Relaxed structures from a DFT study of Na on Zn's site at the I1 stacking fault on (0001) in ZnO (P63mc)

They can include metastable forms and reference structures, such as a clean host or a free molecule. Learned potentials proposed many of the starting structures, and made any amorphous part.

A guest at one site (NaO108Zn107, charge -1), relaxed in r2SCAN:
216
Lattice="9.7068 -5.6042 0 0 11.2085 0 -1.6178 0.934 23.4646" pbc="T T T"
O 4.853 -2.802 1.959
O 8.089 -2.804 1.961
O -0.001 0 1.959
O 3.236 0 1.959
O 6.469 0 1.955
O 1.618 2.801 1.957
O 4.852 2.801 1.959
O 8.088 2.801 1.959
O 0.001 5.604 1.961
O 3.234 5.604 1.96
O 6.471 5.604 1.957
O 1.617 8.405 1.957
Zn 4.854 -0.934 2.597
Zn 8.086 -0.933 2.593
Zn 0.001 1.868 2.599
Zn 3.234 1.868 2.599
Zn 6.471 1.866 2.597
Zn 1.618 4.668 2.599
Zn 4.854 4.67 2.593
Zn 8.087 4.67 2.597
Zn 0 7.473 2.598
Zn 3.235 7.473 2.597
Zn 6.469 7.471 2.598
Zn 1.617 10.272 2.593
O 4.857 -0.935 4.565
O 8.084 -0.932 4.559
O 0.002 1.869 4.567
O 3.234 1.869 4.567
O 6.474 1.865 4.565
O 1.618 4.668 4.567
O 4.857 4.672 4.559
O 8.085 4.669 4.564
O 0.001 7.476 4.565
O 3.235 7.476 4.564
O 6.468 7.469 4.565
O 1.618 10.269 4.559
Zn 4.853 -2.802 5.214
Zn 8.087 -2.8 5.201
Zn 3.235 -0.003 5.202
Zn 6.471 0 5.218
Zn 1.618 2.802 5.225
Zn 4.856 2.804 5.202
Zn 8.089 2.802 5.214
Zn -0.003 5.605 5.201
Zn 3.239 5.605 5.202
Zn 6.471 5.604 5.217
Zn 1.618 8.406 5.217
Zn 0.001 11.205 5.202
O 4.853 -2.802 7.178
O 8.076 -2.792 7.16
O 3.232 -0.016 7.161
O 6.466 0.003 7.184
O 1.618 2.802 7.189
O 4.866 2.812 7.161
O 8.089 2.802 7.178
O -0.016 5.609 7.16
O 3.251 5.609 7.161
O 6.476 5.607 7.184
O 1.618 8.4 7.184
O 0.003 11.192 7.161
Zn 6.475 -3.731 7.827
Zn 1.617 -0.934 7.825
Zn 4.846 -0.933 7.827
Zn 8.089 -0.935 7.825
Zn -0.012 1.861 7.823
Zn 3.247 1.861 7.823
Zn 6.467 1.873 7.828
Zn 1.617 4.684 7.823
Zn 4.853 4.67 7.825
Zn 8.095 4.671 7.828
Zn -0.003 7.466 7.827
Zn 3.238 7.466 7.827
O -0.171 1.769 9.732
O 3.407 1.769 9.732
O 1.618 4.867 9.732
O 4.873 -0.959 9.796
O 8.082 -0.93 9.798
O 6.503 1.863 9.796
O 8.07 4.645 9.796
O 4.861 4.674 9.798
O -0.011 7.501 9.796
O 3.247 7.501 9.796
O 6.44 7.468 9.796
O 1.618 10.266 9.798
Zn 4.854 -2.802 10.443
Zn 8.076 -2.808 10.421
Zn 3.247 -0.009 10.421
Zn 6.464 0.004 10.422
Na 1.618 2.802 10.433
Zn 4.867 2.797 10.421
Zn 8.089 2.802 10.443
Zn -0.002 5.618 10.42
Zn 3.238 5.618 10.42
Zn 6.478 5.608 10.422
Zn 1.618 8.398 10.422
Zn -0.011 11.2 10.42
O 4.853 -2.803 12.43
O 8.078 -2.793 12.418
O 3.232 -0.014 12.418
O 6.46 0.006 12.415
O 4.863 2.811 12.418
O 8.089 2.802 12.43
O -0.014 5.608 12.418
O 3.249 5.608 12.418
O 6.482 5.61 12.415
O 1.617 8.394 12.415
O 0.003 11.194 12.418
O 1.617 2.802 12.645
Zn 8.104 -4.662 13.027
Zn 6.468 -1.86 13.037
Zn 4.838 0.942 13.027
Zn 8.08 0.932 13.037
Zn 6.474 3.744 13.037
Zn 1.617 6.52 13.027
Zn 4.862 6.536 13.037
Zn 0.006 9.333 13.037
Zn 3.229 9.333 13.037
Zn 1.617 0.928 13.054
Zn -0.005 3.738 13.054
Zn 3.24 3.738 13.054
O 8.088 -4.671 15.018
O 6.465 -1.866 15.024
O 4.853 0.933 15.018
O 8.083 0.936 15.024
O 6.475 3.738 15.024
O 1.617 6.538 15.018
O 4.857 6.541 15.023
O -0.001 9.334 15.024
O 3.235 9.334 15.024
O 1.617 0.906 15.056
O -0.024 3.749 15.056
O 3.258 3.749 15.056
Zn 4.853 -2.803 15.639
Zn 8.08 -2.806 15.644
Zn 3.242 -0.007 15.644
Zn 6.468 0.001 15.637
Zn 1.617 2.802 15.586
Zn 4.861 2.799 15.644
Zn 8.088 2.802 15.639
Zn -0.003 5.613 15.644
Zn 3.237 5.613 15.644
Zn 6.472 5.605 15.637
Zn 1.617 8.403 15.637
Zn -0.008 11.202 15.644
O 4.853 -2.803 17.624
O 8.083 -2.805 17.629
O 3.24 -0.004 17.629
O 6.471 0 17.622
O 1.617 2.802 17.598
O 4.859 2.799 17.629
O 8.089 2.802 17.624
O -0.001 5.61 17.629
O 3.236 5.61 17.629
O 6.471 5.604 17.622
O 1.617 8.406 17.622
O -0.006 11.204 17.629
Zn 6.469 -1.867 18.243
Zn 1.617 0.94 18.223
Zn 4.854 0.933 18.246
Zn 8.086 0.934 18.243
Zn 0.005 3.733 18.224
Zn 3.23 3.733 18.223
Zn 6.472 3.737 18.243
Zn 1.617 6.539 18.245
Zn 4.855 6.539 18.244
Zn 8.087 6.537 18.245
Zn 0 9.338 18.244
Zn 3.235 9.338 18.243
O 6.47 -1.868 20.224
O 1.617 0.934 20.21
O 4.853 0.933 20.226
O 8.087 0.934 20.224
O 0 3.735 20.211
O 3.234 3.735 20.21
O 6.471 3.737 20.223
O 1.617 6.538 20.225
O 4.854 6.538 20.224
O 8.088 6.538 20.225
O 0 9.339 20.224
O 3.234 9.338 20.223
Zn 4.853 -2.802 20.847
Zn 8.091 -2.801 20.841
Zn 0.002 0.001 20.842
Zn 3.231 0.001 20.84
Zn 6.47 -0.001 20.849
Zn 1.617 2.802 20.837
Zn 4.85 2.804 20.84
Zn 8.088 2.801 20.847
Zn -0.001 5.6 20.841
Zn 3.235 5.6 20.842
Zn 6.471 5.604 20.848
Zn 1.617 8.405 20.848
O 4.853 -2.802 22.823
O 8.089 -2.802 22.819
O 0 0.001 22.82
O 3.234 0 22.818
O 6.471 -0.001 22.825
O 1.617 2.802 22.815
O 4.852 2.803 22.818
O 8.088 2.801 22.823
O -0.001 5.603 22.819
O 3.235 5.603 22.82
O 6.471 5.604 22.824
O 1.618 8.406 22.824
Zn 4.851 0.935 23.448
Zn 0.001 3.735 23.45
Zn 4.852 6.538 23.45
Zn -0.001 9.341 23.45
Zn 3.235 -1.867 23.452
Zn 6.472 -1.87 23.453
Zn -1.617 0.935 23.451
Zn 1.618 0.935 23.451
Zn 3.234 3.735 23.451
Zn 6.47 3.735 23.452
Zn -1.617 6.537 23.453
Zn 1.617 6.537 23.451

A guest at one site (NaO108Zn107, charge -1), relaxed in r2SCAN:
216
Lattice="9.7068 -5.6042 0 0 11.2085 0 -1.6178 0.934 23.4646" pbc="T T T"
O 4.854 -2.801 1.96
O 8.089 -2.802 1.965
O 0 -0.001 1.961
O 3.236 -0.001 1.957
O 6.47 -0.001 1.96
O 1.619 2.802 1.961
O 4.853 2.801 1.959
O 8.089 2.802 1.966
O 0 5.604 1.965
O 3.235 5.604 1.966
O 6.471 5.604 1.965
O 1.618 8.407 1.959
Zn 6.47 -3.736 2.593
Zn 1.619 -0.934 2.591
Zn 4.853 -0.934 2.593
Zn 8.088 -0.934 2.593
Zn 0.001 1.867 2.591
Zn 3.236 1.867 2.591
Zn 6.469 1.867 2.591
Zn 1.618 4.669 2.595
Zn 4.853 4.668 2.593
Zn 8.09 4.67 2.595
Zn 0.002 7.473 2.593
Zn 3.235 7.474 2.591
O 6.472 -3.736 4.565
O 1.619 -0.935 4.563
O 4.855 -0.935 4.566
O 8.09 -0.935 4.565
O 0 1.868 4.564
O 3.237 1.868 4.563
O 6.47 1.868 4.563
O 1.618 4.672 4.568
O 4.853 4.668 4.565
O 8.088 4.669 4.568
O 0.001 7.474 4.565
O 3.235 7.474 4.563
Zn 8.089 -2.802 5.205
Zn 0.001 0 5.2
Zn 3.236 0 5.2
Zn 6.474 0.001 5.202
Zn 1.618 2.801 5.2
Zn 4.854 2.802 5.206
Zn 8.088 2.799 5.202
Zn -0.002 5.606 5.203
Zn 3.238 5.607 5.202
Zn 6.469 5.605 5.203
Zn 1.618 8.406 5.206
Zn 4.854 8.404 5.202
O 8.088 -2.802 7.174
O 3.237 -0.001 7.167
O 6.478 0.002 7.17
O 1.618 2.803 7.167
O 4.855 2.802 7.174
O 8.087 2.794 7.169
O -0.005 5.609 7.17
O 3.241 5.609 7.169
O 6.464 5.606 7.17
O 1.618 8.405 7.174
O 4.855 8.399 7.17
O -0.001 11.207 7.167
Zn 6.473 -3.738 7.823
Zn 1.618 -0.933 7.815
Zn 4.858 -0.937 7.8
Zn 8.091 -0.935 7.823
Zn 0.002 1.867 7.815
Zn 3.234 1.867 7.815
Zn 6.47 1.866 7.824
Zn 1.618 4.675 7.799
Zn 4.851 4.669 7.824
Zn 8.084 4.667 7.799
Zn 0 7.474 7.823
Zn 3.236 7.474 7.824
O 1.618 -0.932 9.775
O 4.877 -0.948 9.755
O 8.098 -0.938 9.791
O 0.003 1.866 9.775
O 3.233 1.866 9.776
O 6.464 1.862 9.791
O 1.618 4.697 9.754
O 4.845 4.666 9.791
O 8.065 4.656 9.754
O -0.001 7.481 9.791
O 3.237 7.481 9.791
O 6.479 7.466 9.791
Zn 4.861 -2.798 10.434
Zn 8.101 -2.81 10.439
Zn 3.25 -0.009 10.427
Zn 6.471 -0.009 10.434
Zn 1.618 2.819 10.427
Zn 4.842 2.795 10.439
Zn 8.082 2.806 10.434
Zn 0.008 5.607 10.433
Zn 3.228 5.607 10.434
Zn 6.472 5.595 10.433
Zn 1.618 8.419 10.439
Zn -0.015 11.199 10.426
O 3.396 -0.093 12.341
O 1.618 2.988 12.34
O -0.16 11.116 12.34
O 8.088 -2.802 12.417
O 6.503 -0.01 12.407
O 4.855 2.803 12.417
O 8.065 2.78 12.407
O -0.007 5.636 12.407
O 3.243 5.636 12.407
O 6.44 5.594 12.407
O 1.618 8.405 12.417
O 4.878 8.384 12.407
Zn 3.253 -1.872 13.029
Zn 6.472 -1.868 13.038
Zn 4.866 0.921 13.029
Zn 8.089 0.934 13.05
Zn 6.471 3.736 13.038
Zn 0.006 3.753 13.029
Zn 3.23 3.753 13.029
Zn 1.618 6.538 13.038
Zn 4.854 6.538 13.05
Zn 8.077 6.525 13.029
Zn -0.017 9.337 13.029
Na 1.618 0.934 13.063
O 6.474 -1.87 15.024
O 4.864 0.932 15.023
O 8.089 0.934 15.033
O -0.003 3.746 15.023
O 3.238 3.746 15.023
O 6.468 3.735 15.024
O 1.618 6.542 15.025
O 4.853 6.538 15.033
O 8.079 6.536 15.023
O -0.007 9.333 15.023
O 3.243 9.333 15.023
O 1.618 0.934 15.264
Zn 4.857 -2.801 15.643
Zn 8.098 -2.807 15.634
Zn 6.472 -0.003 15.643
Zn 4.845 2.797 15.634
Zn 8.086 2.803 15.643
Zn 0.002 5.606 15.643
Zn 3.233 5.607 15.643
Zn 6.471 5.601 15.643
Zn 1.618 8.416 15.634
Zn 3.243 -0.004 15.656
Zn 1.618 2.811 15.656
Zn -0.007 11.204 15.656
O 8.087 -2.801 17.625
O 6.476 -0.001 17.629
O 4.856 2.803 17.625
O 8.086 2.799 17.629
O -0.001 5.609 17.629
O 3.237 5.609 17.629
O 6.467 5.603 17.629
O 1.618 8.404 17.625
O 4.857 8.403 17.629
O 3.261 -0.014 17.66
O 1.618 2.831 17.66
O -0.025 11.194 17.66
Zn 6.471 -1.868 18.243
Zn 1.618 0.934 18.184
Zn 8.089 0.934 18.246
Zn 6.472 3.736 18.243
Zn 1.618 6.538 18.243
Zn 4.854 6.538 18.246
Zn 8.081 -4.666 18.25
Zn 4.862 0.938 18.25
Zn -0.007 3.741 18.25
Zn 3.243 3.741 18.251
Zn 0 9.332 18.251
Zn 3.237 9.332 18.25
O 8.083 -4.667 20.236
O 6.471 -1.868 20.228
O 1.618 0.934 20.199
O 4.859 0.937 20.235
O 8.089 0.934 20.23
O -0.005 3.739 20.236
O 3.241 3.739 20.236
O 6.472 3.737 20.228
O 1.618 6.537 20.228
O 4.854 6.538 20.23
O 0 9.334 20.236
O 3.236 9.334 20.236
Zn 4.855 -2.803 20.85
Zn 0.007 0.004 20.828
Zn 3.229 0.004 20.828
Zn 6.473 -0.001 20.85
Zn 1.618 2.794 20.828
Zn 8.087 2.802 20.85
Zn 0.001 5.606 20.85
Zn 3.235 5.606 20.85
Zn 6.47 5.603 20.85
Zn 8.087 -2.801 20.851
Zn 4.856 2.803 20.851
Zn 1.618 8.404 20.851
O 4.855 -2.803 22.83
O 8.089 -2.802 22.832
O 0.001 0.001 22.816
O 3.235 0.001 22.815
O 6.472 -0.001 22.83
O 1.618 2.801 22.816
O 4.855 2.802 22.831
O 8.088 2.802 22.83
O 0.001 5.605 22.83
O 3.235 5.606 22.83
O 6.471 5.603 22.83
O 1.618 8.405 22.831
Zn 3.236 -1.864 23.447
Zn -1.615 0.932 23.447
Zn 1.618 0.934 23.443
Zn 4.851 0.932 23.447
Zn 0.004 3.735 23.447
Zn 3.232 3.735 23.446
Zn 0 9.344 23.446
Zn 6.472 -1.868 23.454
Zn 6.471 3.736 23.455
Zn -1.617 6.538 23.454
Zn 1.618 6.539 23.455
Zn 4.854 6.538 23.454

A guest at one site (NaO108Zn107, charge -1), relaxed in r2SCAN:
216
Lattice="9.7068 -5.6042 0 0 11.2085 0 -1.6178 0.934 23.4646" pbc="T T T"
O 8.085 -2.799 1.958
O 3.236 0.002 1.959
O 6.475 -0.002 1.952
O 1.619 2.802 1.96
O 4.852 2.802 1.959
O 8.092 2.805 1.958
O -0.005 5.606 1.958
O 3.236 5.61 1.952
O 6.476 5.606 1.958
O 1.619 8.402 1.958
O 4.852 8.402 1.958
O -0.005 11.206 1.952
Zn 6.471 -3.736 2.608
Zn 4.857 -0.935 2.594
Zn 8.088 -0.934 2.612
Zn -0.003 1.866 2.594
Zn 3.236 1.868 2.616
Zn 6.474 1.866 2.594
Zn 1.618 4.674 2.594
Zn 4.853 4.674 2.594
Zn 8.089 4.671 2.612
Zn 0 7.473 2.608
Zn 3.236 7.472 2.612
Zn 1.614 10.273 2.594
O 6.471 -3.735 4.572
O 4.87 -0.94 4.553
O 8.093 -0.936 4.579
O -0.014 1.858 4.553
O 3.236 1.869 4.58
O 6.485 1.858 4.553
O 1.621 4.689 4.553
O 4.851 4.688 4.553
O 8.085 4.668 4.579
O 0 7.473 4.572
O 3.236 7.478 4.579
O 1.601 10.269 4.553
Zn 4.856 -2.796 5.221
Zn 8.093 -2.806 5.221
Zn 0.002 0.002 5.221
Zn 3.236 -0.014 5.211
Zn 6.47 0.002 5.221
Zn 1.605 2.81 5.211
Zn 4.866 2.81 5.211
Zn 8.085 2.798 5.221
Zn 0.006 5.604 5.221
Zn 3.236 5.603 5.221
Zn 6.465 5.604 5.221
Zn 1.616 8.413 5.221
O 3.236 -0.198 7.119
O 1.446 2.902 7.119
O 5.025 2.902 7.119
O 8.056 -2.795 7.189
O 6.473 -0.001 7.195
O 8.122 2.809 7.19
O -0.022 5.63 7.189
O 3.236 5.607 7.195
O 6.493 5.63 7.189
O 1.607 8.375 7.19
O 4.864 8.375 7.19
O -0.002 11.208 7.195
Zn 6.471 -3.736 7.836
Zn 4.851 -0.95 7.813
Zn 8.092 -0.935 7.814
Zn -0.013 1.879 7.813
Na 3.236 1.868 7.8
Zn 6.484 1.88 7.813
Zn 1.602 4.677 7.813
Zn 4.869 4.677 7.813
Zn 8.086 4.669 7.814
Zn 0 7.473 7.836
Zn 3.236 7.476 7.814
Zn 1.621 10.259 7.813
O 6.471 -3.736 9.817
O 4.855 -0.944 9.805
O 8.086 -0.931 9.801
O -0.009 1.872 9.805
O 6.481 1.872 9.805
O 1.61 4.677 9.805
O 4.861 4.677 9.805
O 8.093 4.673 9.801
O 0 7.473 9.817
O 3.236 7.468 9.801
O 1.617 10.265 9.805
O 3.236 1.868 9.998
Zn 8.089 -2.797 10.425
Zn 0.008 0.005 10.414
Zn 3.236 0.003 10.433
Zn 6.464 0.005 10.414
Zn 1.62 2.801 10.433
Zn 4.852 2.801 10.433
Zn 8.089 2.808 10.425
Zn -0.004 5.602 10.425
Zn 3.236 5.595 10.414
Zn 6.476 5.602 10.425
Zn 1.623 8.404 10.425
Zn 4.849 8.404 10.425
O 8.081 -2.797 12.417
O 0.004 0.002 12.41
O 3.236 -0.025 12.446
O 6.467 0.002 12.41
O 1.597 2.814 12.446
O 4.875 2.814 12.446
O 8.097 2.808 12.417
O -0.009 5.608 12.417
O 3.236 5.599 12.41
O 6.48 5.608 12.417
O 1.619 8.396 12.417
O 4.852 8.396 12.417
Zn 8.097 -4.665 13.028
Zn 6.462 -1.864 13.028
Zn 1.627 0.939 13.023
Zn 4.845 0.939 13.023
Zn 8.081 0.939 13.028
Zn -0.014 3.744 13.043
Zn 3.236 3.725 13.023
Zn 6.485 3.744 13.043
Zn 1.617 6.528 13.028
Zn 4.854 6.528 13.028
Zn 0.009 9.344 13.028
Zn 3.236 9.324 13.043
O 8.091 -4.669 15.014
O 6.469 -1.868 15.014
O 1.617 0.933 15.015
O 4.854 0.933 15.015
O 8.087 0.935 15.014
O -0.007 3.739 15.027
O 3.235 3.736 15.015
O 6.478 3.74 15.027
O 1.617 6.535 15.014
O 4.854 6.535 15.014
O 0.003 9.34 15.014
O 3.235 9.332 15.027
Zn 8.085 -2.803 15.636
Zn 0.002 0.001 15.632
Zn 3.236 -0.002 15.626
Zn 6.469 0 15.632
Zn 1.617 2.802 15.627
Zn 4.854 2.802 15.626
Zn 8.094 2.802 15.636
Zn -0.002 5.607 15.636
Zn 3.235 5.601 15.632
Zn 6.474 5.608 15.636
Zn 1.616 8.402 15.636
Zn 4.855 8.402 15.636
O 8.088 -2.803 17.617
O 0 -0.001 17.614
O 3.236 -0.001 17.611
O 6.472 -0.001 17.614
O 1.617 2.802 17.612
O 4.854 2.802 17.611
O 8.091 2.801 17.616
O 0 5.605 17.617
O 3.235 5.604 17.613
O 6.472 5.605 17.617
O 1.617 8.404 17.617
O 4.855 8.404 17.616
Zn 8.09 -4.671 18.24
Zn 3.236 -1.868 18.235
Zn 6.471 -1.868 18.239
Zn 1.619 0.934 18.234
Zn 4.852 0.934 18.234
Zn 8.088 0.934 18.239
Zn 0 3.735 18.236
Zn 3.236 3.734 18.234
Zn 6.471 3.735 18.235
Zn 1.618 6.536 18.24
Zn 4.853 6.537 18.239
Zn 0 9.341 18.239
O 8.09 -4.67 20.217
O 3.236 -1.868 20.212
O 6.471 -1.869 20.215
O 1.618 0.934 20.212
O 4.853 0.934 20.212
O 8.089 0.934 20.215
O 0 3.736 20.213
O 3.236 3.735 20.212
O 6.471 3.735 20.212
O 1.618 6.537 20.217
O 4.852 6.538 20.215
O 0 9.341 20.215
Zn 4.853 -2.803 20.845
Zn 8.089 -2.802 20.846
Zn 0.001 0 20.846
Zn 3.235 -0.001 20.844
Zn 6.47 0 20.843
Zn 1.618 2.801 20.843
Zn 4.853 2.802 20.844
Zn 8.089 2.802 20.845
Zn -0.001 5.603 20.846
Zn 3.236 5.602 20.846
Zn 6.471 5.603 20.843
Zn 1.618 8.406 20.842
O 4.853 -2.802 22.817
O 8.089 -2.801 22.818
O 0.001 -0.001 22.818
O 3.235 -0.001 22.817
O 6.472 -0.001 22.814
O 1.618 2.802 22.815
O 4.854 2.803 22.817
O 8.089 2.802 22.817
O -0.001 5.604 22.818
O 3.237 5.604 22.818
O 6.47 5.603 22.814
O 1.618 8.408 22.814
Zn 6.47 -1.867 23.455
Zn 1.618 0.935 23.456
Zn 4.855 0.933 23.45
Zn 8.087 0.934 23.455
Zn 0.001 3.735 23.457
Zn 3.235 3.735 23.456
Zn 6.472 3.737 23.455
Zn 1.618 6.54 23.451
Zn 4.855 6.539 23.455
Zn 8.087 6.537 23.451
Zn 0.001 9.338 23.455
Zn 3.235 9.339 23.455

A guest at one site (NaO108Zn107, charge -1), relaxed in r2SCAN:
216
Lattice="9.7068 -5.6042 0 0 11.2085 0 -1.6178 0.934 23.4646" pbc="T T T"
O 8.089 -2.801 1.972
O 0 0 1.973
O 3.236 0.001 1.958
O 6.473 -0.001 1.974
O 1.619 2.801 1.959
O 4.853 2.801 1.958
O 8.09 2.803 1.972
O -0.001 5.604 1.972
O 3.236 5.605 1.973
O 6.473 5.604 1.972
O 1.619 8.405 1.972
O 4.854 8.405 1.972
Zn 6.472 -3.736 2.596
Zn 1.622 -0.932 2.589
Zn 4.85 -0.933 2.589
Zn 8.09 -0.934 2.597
Zn 0.003 1.87 2.589
Zn 3.236 1.868 2.585
Zn 6.469 1.87 2.589
Zn 1.618 4.667 2.589
Zn 4.854 4.666 2.589
Zn 8.09 4.67 2.596
Zn 0 7.472 2.596
Zn 3.236 7.472 2.596
O 6.472 -3.736 4.572
O 1.619 -0.933 4.567
O 4.853 -0.933 4.567
O 8.09 -0.934 4.573
O 0.001 1.868 4.567
O 3.237 1.868 4.564
O 6.471 1.869 4.567
O 1.618 4.67 4.567
O 4.853 4.669 4.567
O 8.09 4.67 4.572
O 0.001 7.472 4.572
O 3.236 7.472 4.572
Zn 4.854 -2.801 5.2
Zn 8.091 -2.803 5.202
Zn 0.001 0.001 5.2
Zn 3.237 0.001 5.2
Zn 6.471 0.001 5.197
Zn 1.62 2.802 5.196
Zn 4.853 2.801 5.2
Zn 8.088 2.801 5.2
Zn 0.002 5.604 5.202
Zn 3.236 5.603 5.2
Zn 6.47 5.604 5.199
Zn 1.618 8.408 5.199
O 4.854 -2.802 7.172
O 8.089 -2.803 7.174
O 0 0 7.173
O 3.237 0 7.172
O 6.472 0 7.169
O 1.619 2.802 7.168
O 4.854 2.801 7.172
O 8.089 2.802 7.172
O 0.001 5.605 7.174
O 3.236 5.605 7.173
O 6.471 5.604 7.171
O 1.618 8.408 7.171
Zn 1.618 -0.934 7.81
Zn 4.856 -0.934 7.81
Zn 8.088 -0.934 7.81
Zn 0.002 1.869 7.809
Zn 3.235 1.869 7.809
Zn 6.473 1.866 7.81
Zn 1.619 4.668 7.809
Zn 4.854 4.67 7.81
Zn 8.087 4.67 7.81
Zn 0.001 7.475 7.81
Zn 3.235 7.474 7.81
Zn 6.47 7.47 7.81
O 1.618 -0.934 9.778
O 4.86 -0.936 9.777
O 8.089 -0.934 9.778
O 0.003 1.869 9.776
O 3.234 1.869 9.776
O 6.476 1.863 9.777
O 1.618 4.667 9.776
O 4.854 4.67 9.778
O 8.083 4.669 9.777
O 0.002 7.479 9.778
O 3.234 7.479 9.777
O 6.467 7.467 9.778
Zn 4.854 -2.802 10.428
Zn 8.087 -2.806 10.416
Zn 3.24 -0.001 10.417
Zn 6.474 -0.002 10.433
Zn 1.618 2.802 10.436
Zn 4.856 2.799 10.417
Zn 8.089 2.802 10.428
Zn 0.002 5.608 10.416
Zn 3.234 5.608 10.416
Zn 6.469 5.603 10.433
Zn 1.618 8.409 10.433
Zn -0.004 11.208 10.416
O 4.853 -2.803 12.398
O 8.076 -2.814 12.379
O 3.251 -0.006 12.38
O 6.476 -0.003 12.405
O 1.618 2.802 12.404
O 4.866 2.791 12.38
O 8.089 2.802 12.398
O 0.003 5.62 12.379
O 3.233 5.62 12.38
O 6.467 5.601 12.405
O 1.618 8.411 12.405
O -0.015 11.202 12.38
Zn 8.09 -4.67 13.046
Zn 3.238 -1.863 13.047
Zn 6.476 -1.874 13.047
Zn 1.618 0.921 13.04
Zn 4.852 0.934 13.046
Zn 8.096 0.932 13.047
Zn -0.011 3.742 13.04
Zn 3.247 3.742 13.04
Zn 6.467 3.73 13.047
Zn 1.618 6.536 13.046
Zn 4.847 6.537 13.047
Zn -0.002 9.346 13.047
O 1.618 0.74 14.949
O -0.168 3.833 14.949
O 3.404 3.833 14.949
O 6.439 -1.862 15.016
O 4.857 0.932 15.021
O 8.068 0.958 15.016
O 6.504 3.742 15.016
O 1.618 6.541 15.02
O 8.086 6.536 15.021
O 4.876 6.563 15.016
O -0.01 9.309 15.016
O 3.246 9.309 15.016
Zn 8.076 -2.793 15.638
Zn 3.234 -0.016 15.638
Zn 6.475 -0.003 15.641
Na 1.618 2.802 15.648
Zn 4.867 2.811 15.638
Zn -0.015 5.61 15.638
Zn 3.251 5.61 15.638
Zn 6.468 5.602 15.641
Zn 1.618 8.41 15.641
Zn 0.002 11.192 15.638
Zn 4.854 -2.802 15.661
Zn 8.089 2.802 15.662
O 4.854 -2.803 17.643
O 8.079 -2.801 17.631
O 3.24 -0.01 17.631
O 6.469 0 17.629
O 4.864 2.803 17.631
O 8.089 2.801 17.643
O -0.006 5.611 17.631
O 3.242 5.612 17.631
O 6.474 5.605 17.629
O 1.618 8.403 17.629
O -0.003 11.198 17.631
O 1.618 2.802 17.854
Zn 8.096 -4.667 18.241
Zn 4.847 0.937 18.241
Zn 1.618 6.53 18.241
Zn 6.471 -1.865 18.25
Zn 1.618 0.928 18.258
Zn 8.086 0.931 18.25
Zn -0.004 3.738 18.258
Zn 3.241 3.738 18.258
Zn 6.472 3.739 18.251
Zn 4.857 6.536 18.25
Zn 0.004 9.338 18.25
Zn 3.233 9.337 18.25
O 6.467 -1.867 20.237
O 4.856 0.932 20.232
O 8.086 0.937 20.237
O 6.476 3.737 20.237
O 1.618 6.54 20.232
O 4.857 6.541 20.237
O 8.087 6.537 20.232
O 0 9.335 20.237
O 3.237 9.335 20.237
O 1.618 0.906 20.264
O -0.023 3.75 20.264
O 3.26 3.749 20.264
Zn 1.618 2.802 20.793
Zn 4.854 -2.803 20.852
Zn 8.083 -2.806 20.856
Zn 3.243 -0.005 20.856
Zn 6.472 0 20.85
Zn 4.861 2.798 20.856
Zn 8.09 2.802 20.852
Zn 0 5.611 20.856
Zn 3.237 5.612 20.856
Zn 6.472 5.604 20.85
Zn 1.618 8.406 20.851
Zn -0.006 11.204 20.856
O 4.854 -2.802 22.837
O 8.084 -2.805 22.841
O 3.241 -0.003 22.841
O 6.473 -0.001 22.835
O 1.618 2.802 22.806
O 4.859 2.799 22.841
O 8.09 2.802 22.837
O 0 5.61 22.841
O 3.236 5.61 22.841
O 6.471 5.604 22.835
O 1.618 8.407 22.835
O -0.005 11.205 22.841
Zn 1.618 0.941 23.435
Zn 0.007 3.732 23.435
Zn 3.23 3.732 23.435
Zn 6.471 -1.867 23.456
Zn 4.856 0.933 23.458
Zn 8.088 0.934 23.456
Zn 6.473 3.737 23.456
Zn 1.618 6.54 23.457
Zn 4.855 6.538 23.456
Zn 8.088 6.537 23.457
Zn 0.001 9.339 23.456
Zn 3.236 9.339 23.456
